Relaxed structures: I4/m Nb5Se4(100) on F-43m ZnSe(110)

2 cells of Nb5Se4(100) on 3 of ZnSe(110), with [001] along [1-1-2]; the film is strained by +0.4% and −1.3% in the plane and +0.4% along its normal. The learned potential PET-MAD placed the film on the substrate, for up to three pairs of terminations. DFT then relaxed up to 6 Å on each side of the interface, with the rest of the substrate held and the rest of the film rigid, and the same atoms of each slab alone.

The interface (30 Nb, 54 Se and 30 Zn atoms), relaxed in r2SCAN+rVV10:
114
Lattice="3.9914 5.6447 0 -7.9828 5.6447 0 0 0 50.4" pbc="T T F"
Se -3.995 4.356 6.983
Se -0.003 4.356 6.983
Se -3.995 10.001 6.983
Zn -2 3.236 7.616
Zn 1.991 3.236 7.616
Zn -2 8.88 7.616
Zn -3.991 5.633 9.052
Zn 0.001 5.633 9.052
Zn -3.991 11.277 9.052
Se -5.988 7.052 9.153
Se -1.996 7.052 9.153
Se 1.995 7.052 9.153
Se -3.991 4.252 11.108
Se 0 4.252 11.108
Se -3.991 9.897 11.108
Zn -1.994 2.833 11.152
Zn 1.997 2.833 11.152
Zn -1.994 8.478 11.152
Zn 0 0 13.121
Se -1.996 1.411 13.121
Zn -3.991 5.645 13.121
Zn 0 5.645 13.121
Se -5.987 7.056 13.121
Se -1.996 7.056 13.121
Zn -1.996 2.822 15.117
Zn 1.996 2.822 15.117
Se -3.991 4.234 15.117
Se 0 4.234 15.117
Zn -1.996 8.467 15.117
Se -3.991 9.878 15.117
Zn 0 0 17.113
Se -1.996 1.411 17.113
Zn -3.991 5.645 17.113
Zn 0 5.645 17.113
Se -5.987 7.056 17.113
Se -1.996 7.056 17.113
Zn -1.996 2.822 19.109
Zn 1.996 2.822 19.109
Se -3.991 4.234 19.109
Se 0 4.234 19.109
Zn -1.996 8.467 19.109
Se -3.991 9.878 19.109
Se 2.009 7.024 21.015
Zn -4.024 5.694 21.063
Zn -0.003 5.66 21.083
Se -1.998 7.079 21.147
Zn -3.968 11.258 21.116
Se -6.011 7.103 21.178
Zn -2.035 2.917 22.88
Se -0.006 4.234 23.055
Se -4.052 4.277 23.058
Se -3.975 9.828 23.139
Zn 1.97 2.82 23.28
Zn -1.971 8.376 23.264
Zn -0.053 0.418 24.628
Zn -3.95 6.009 24.702
Se -2.094 1.581 24.815
Zn -0.01 5.769 24.929
Se -5.993 7.096 25.391
Se -1.976 7.129 25.357
Se 0.765 4.557 27.104
Se -1.057 1.586 27.634
Nb 1.428 2.22 28.365
Nb 3.138 4.678 28.455
Nb -0.739 3.716 29.13
Nb 1.036 6.242 29.137
Se -6.326 5.308 29.394
Se -4.202 8.028 29.613
Nb -0.461 1.178 30.287
Nb 1.593 3.937 30.458
Se -2.712 2.772 30.764
Se -0.684 5.561 30.958
Nb -5.899 7.001 31.51
Nb -3.791 9.99 31.517
Nb -0.484 3.183 32.277
Nb 1.624 6.161 32.274
Se -3.889 5.687 32.458
Se -1.871 8.539 32.459
Se 2.072 3.615 33.122
Se 0.084 0.785 33.165
Nb -3.363 3.228 33.346
Nb -1.421 6.078 33.382
Nb -5.937 5.041 34.049
Nb -3.942 7.863 34.049
Se -1.116 3.755 34.739
Se 0.88 6.577 34.739
Nb -3.377 5.351 35.309
Nb -1.381 8.173 35.309
Se -5.636 6.94 35.88
Se -3.64 9.762 35.88
Nb -2.809 2.835 36.569
Nb -0.813 5.657 36.569
Nb -5.393 4.656 37.27
Nb -3.398 7.478 37.27
Se -0.795 1.402 37.411
Se 1.2 4.224 37.411
Se -2.929 5.032 38.108
Se -0.933 7.854 38.108
Nb -6.279 7.399 38.332
Nb -4.283 10.222 38.332
Nb -0.94 3.623 38.958
Nb 1.056 6.445 38.958
Se -6.137 5.178 39.828
Se -4.141 8 39.828
Nb -0.373 1.111 40.114
Nb 1.622 3.933 40.114
Se -2.491 2.602 40.91
Se -0.496 5.425 40.91
Nb -6.027 7.219 41.629
Nb -4.032 10.041 41.629
Nb -0.068 3.004 42.137
Nb 1.928 5.827 42.137
Se 0.225 0.681 43.508
Se 2.221 3.503 43.508

The strained slab of I4/m Nb5Se4(100) alone (30 Nb and 24 Se atoms), relaxed in r2SCAN+rVV10:
54
Lattice="3.9914 5.6447 0 -7.9828 5.6447 0 0 0 30.24" pbc="T T F"
Se -1.069 1.601 6.952
Se 0.924 4.425 6.952
Nb 1.23 2.101 8.299
Nb 3.217 4.91 8.298
Nb -0.791 3.518 8.832
Nb 1.207 6.344 8.832
Se -6.302 5.301 9.43
Se -4.301 8.119 9.445
Nb -0.464 1.173 10.279
Nb 1.531 3.996 10.277
Se -2.72 2.768 10.613
Se -0.725 5.591 10.611
Nb -5.881 7.11 11.411
Nb -3.876 9.946 11.411
Nb -0.531 3.337 12.086
Nb 1.465 6.159 12.086
Se -3.906 5.722 12.304
Se -1.909 8.546 12.304
Se -0.001 0.845 12.991
Se 1.999 3.665 12.985
Nb -3.418 3.264 13.174
Nb -1.425 6.088 13.174
Nb -5.987 5.077 13.875
Nb -3.992 7.899 13.875
Se -1.166 3.791 14.565
Se 0.83 6.613 14.565
Nb -3.427 5.386 15.135
Nb -1.431 8.209 15.135
Se -5.686 6.976 15.706
Se -3.69 9.798 15.706
Nb -2.859 2.871 16.395
Nb -0.863 5.693 16.395
Nb -5.444 4.692 17.096
Nb -3.448 7.514 17.096
Se -0.845 1.438 17.236
Se 1.15 4.26 17.236
Se -2.979 5.068 17.934
Se -0.984 7.89 17.934
Nb -6.329 7.435 18.157
Nb -4.333 10.258 18.157
Nb -0.99 3.659 18.784
Nb 1.006 6.481 18.784
Se -6.187 5.214 19.654
Se -4.191 8.036 19.654
Nb -0.424 1.147 19.939
Nb 1.572 3.969 19.939
Se -2.542 2.638 20.736
Se -0.546 5.46 20.736
Nb -6.078 7.255 21.455
Nb -4.082 10.077 21.455
Nb -0.118 3.04 21.963
Nb 1.878 5.863 21.963
Se 0.175 0.717 23.333
Se 2.171 3.539 23.333
